Relaxed structures: Pnma IrGe(011) on P63/mmc Ho(10-10)

1 cell of IrGe(011) on 2 of Ho(10-10), with [100] along [0001]; the film is strained by +0.0% and −0.3% in the plane and +0.3% along its normal. The learned potential PET-MAD placed the film on the substrate, for up to three pairs of terminations. DFT then relaxed up to 6 Å on each side of the interface, with the rest of the substrate held and the rest of the film rigid, and the same atoms of each slab alone.

The interface (16 Ge, 16 Ho and 16 Ir atoms), relaxed in r2SCAN+rVV10:
48
Lattice="0 5.5438 0 -7.1894 0 0 0 0 36" pbc="T T F"
Ho -5.404 4.157 6.554
Ho -1.81 4.157 6.554
Ho -3.607 1.381 7.678
Ho -0.013 1.381 7.678
Ho -3.6 4.156 9.654
Ho -0.006 4.156 9.654
Ho -5.396 1.383 10.747
Ho -1.802 1.383 10.747
Ho -5.393 4.161 12.839
Ho -1.798 4.158 12.838
Ho -3.602 1.389 13.87
Ho -0.007 1.39 13.87
Ho -7.177 4.156 16.002
Ho -3.583 4.175 16.003
Ho -5.438 1.341 17.215
Ho -1.844 1.449 17.215
Ge -5.349 3.951 18.238
Ge -1.754 4.383 18.238
Ir -3.764 0.055 19.127
Ir -0.17 2.736 19.126
Ir -3.357 2.799 19.257
Ir -6.952 5.535 19.257
Ge -1.763 1.095 20.275
Ge -5.358 1.698 20.272
Ge -7.026 3.891 21.322
Ge -3.429 4.445 21.323
Ir -5.453 0.018 22.153
Ir -1.859 2.774 22.158
Ir -1.418 0.002 22.45
Ir -5.012 2.788 22.446
Ge -3.462 1.08 23.358
Ge -7.056 1.712 23.355
Ge -1.609 3.842 24.406
Ge -5.203 4.492 24.395
Ir -0.048 0.004 25.285
Ir -3.646 2.786 25.291
Ir -3.213 0.005 25.55
Ir -6.808 2.779 25.547
Ge -5.236 1.115 26.447
Ge -1.642 1.672 26.449
Ge -3.394 3.85 27.524
Ge -6.99 4.486 27.519
Ir -1.873 0.045 28.419
Ir -5.469 2.744 28.414
Ir -1.329 2.809 28.576
Ir -4.928 5.523 28.575
Ge -7.005 0.995 29.311
Ge -3.415 1.797 29.311

The slab of P63/mmc Ho(10-10) alone (16 Ho atoms), relaxed in r2SCAN+rVV10:
16
Lattice="0 5.5438 0 -7.1894 0 0 0 0 24" pbc="T T F"
Ho -5.404 4.157 6.726
Ho -1.81 4.157 6.726
Ho -3.607 1.381 7.85
Ho -0.013 1.381 7.85
Ho -3.6 4.156 9.825
Ho -0.006 4.156 9.825
Ho -5.396 1.383 10.919
Ho -1.802 1.383 10.919
Ho -5.395 4.155 12.986
Ho -1.8 4.155 12.986
Ho -3.598 1.384 14.091
Ho -0.003 1.384 14.091
Ho -3.597 4.156 15.972
Ho -0.002 4.156 15.972
Ho -5.395 1.384 17.08
Ho -1.8 1.384 17.08

The strained slab of Pnma IrGe(011) alone (16 Ge and 16 Ir atoms), relaxed in r2SCAN+rVV10:
32
Lattice="0 5.5438 0 -7.1894 0 0 0 0 24" pbc="T T F"
Ge -5.201 3.787 6.56
Ge -1.607 4.562 6.561
Ir -3.685 0.059 7.265
Ir -0.09 2.745 7.264
Ir -3.142 2.823 7.468
Ir -6.737 5.525 7.468
Ge -1.618 1.097 8.331
Ge -5.213 1.709 8.327
Ge -7.037 3.881 9.404
Ge -3.441 4.467 9.404
Ir -5.473 0.023 10.333
Ir -1.879 2.783 10.338
Ir -1.442 0.012 10.554
Ir -5.036 2.792 10.551
Ge -3.474 1.086 11.485
Ge -7.069 1.719 11.481
Ge -1.615 3.848 12.534
Ge -5.209 4.498 12.524
Ir -0.054 0.01 13.414
Ir -3.652 2.792 13.419
Ir -3.219 0.012 13.678
Ir -6.814 2.786 13.675
Ge -5.242 1.121 14.575
Ge -1.648 1.678 14.578
Ge -6.996 4.492 15.647
Ge -3.4 3.856 15.652
Ir -1.879 0.052 16.547
Ir -5.475 2.751 16.542
Ir -1.335 2.815 16.704
Ir -4.934 5.529 16.703
Ge -7.011 1.001 17.439
Ge -3.421 1.803 17.439
